Relaxed structures from a DFT study of the bcc W(110) / 1 atomic plane of bcc Ta(110) / bcc W(110) junction

They can include metastable forms and reference structures, such as a clean host or a free molecule. Learned potentials proposed many of the starting structures, and made any amorphous part.

The stack (Ta4W40), relaxed in r2SCAN under constraints:
44
Lattice="5.5673 0 0 -1.8558 5.2489 0 0 0 36" pbc="T T F"
W 0.928 1.312 6.5
W 3.712 1.312 6.5
W 0 3.937 6.5
W 2.784 3.937 6.5
W 0 0 8.715
W 2.784 0 8.715
W -0.928 2.624 8.715
W 1.856 2.624 8.715
W 0.928 1.312 10.934
W 3.711 1.312 10.934
W 0 3.937 10.934
W 2.784 3.937 10.934
W 0 0 13.143
W 2.784 0 13.143
W -0.928 2.625 13.143
W 1.856 2.625 13.143
W 0.928 1.312 15.343
W 3.712 1.312 15.343
W 0.001 3.937 15.343
W 2.784 3.937 15.343
Ta 0.001 0 17.635
Ta 2.784 0 17.635
Ta -0.927 2.624 17.635
Ta 1.856 2.624 17.635
W 0.928 1.312 19.927
W 3.712 1.312 19.927
W 0.001 3.937 19.927
W 2.784 3.937 19.927
W 0.001 0 22.127
W 2.784 0 22.127
W -0.927 2.624 22.127
W 1.857 2.624 22.127
W 0.928 1.312 24.336
W 3.712 1.312 24.336
W 0.001 3.937 24.336
W 2.784 3.937 24.336
W 0.001 0 26.556
W 2.785 0 26.556
W -0.927 2.624 26.556
W 1.857 2.624 26.556
W 0.929 1.312 28.771
W 3.713 1.312 28.771
W 0.001 3.936 28.771
W 2.785 3.936 28.771

One of the parted halves (Ta4W20), relaxed in r2SCAN with the first 8 atoms held:
24
Lattice="5.5673 0 0 -1.8558 5.2489 0 0 0 36" pbc="T T F"
W 0.928 1.312 6.5
W 3.712 1.312 6.5
W 0 3.937 6.5
W 2.784 3.937 6.5
W 0 0 8.715
W 2.784 0 8.715
W -0.928 2.624 8.715
W 1.856 2.624 8.715
W 0.928 1.312 10.934
W 3.711 1.312 10.934
W 0 3.937 10.934
W 2.783 3.937 10.934
W 0 0 13.142
W 2.783 0 13.142
W 1.856 2.624 13.142
W 4.639 2.624 13.142
W 0.928 1.311 15.349
W 3.711 1.311 15.348
W 0 3.936 15.349
W 2.783 3.936 15.348
Ta 1.855 2.623 17.582
Ta 4.638 2.623 17.582
Ta 0.927 5.248 17.581
Ta 3.711 5.248 17.582

One of the parted halves (W20), relaxed in r2SCAN with the first 8 atoms held:
20
Lattice="5.5673 0 0 -1.8558 5.2489 0 0 0 36" pbc="T T F"
W 0.001 0 26.556
W 2.785 0 26.556
W -0.927 2.624 26.556
W 1.857 2.624 26.556
W 0.929 1.312 28.771
W 3.713 1.312 28.771
W 0.001 3.936 28.771
W 2.785 3.936 28.771
W 0.929 1.314 19.994
W 3.713 1.315 19.994
W 0.001 3.939 19.994
W 2.785 3.939 19.994
W 0.001 0.002 22.117
W 2.785 0.002 22.117
W -0.926 2.626 22.117
W 1.857 2.626 22.117
W 0.929 1.313 24.34
W 3.713 1.313 24.341
W 0.002 3.938 24.341
W 2.785 3.937 24.34
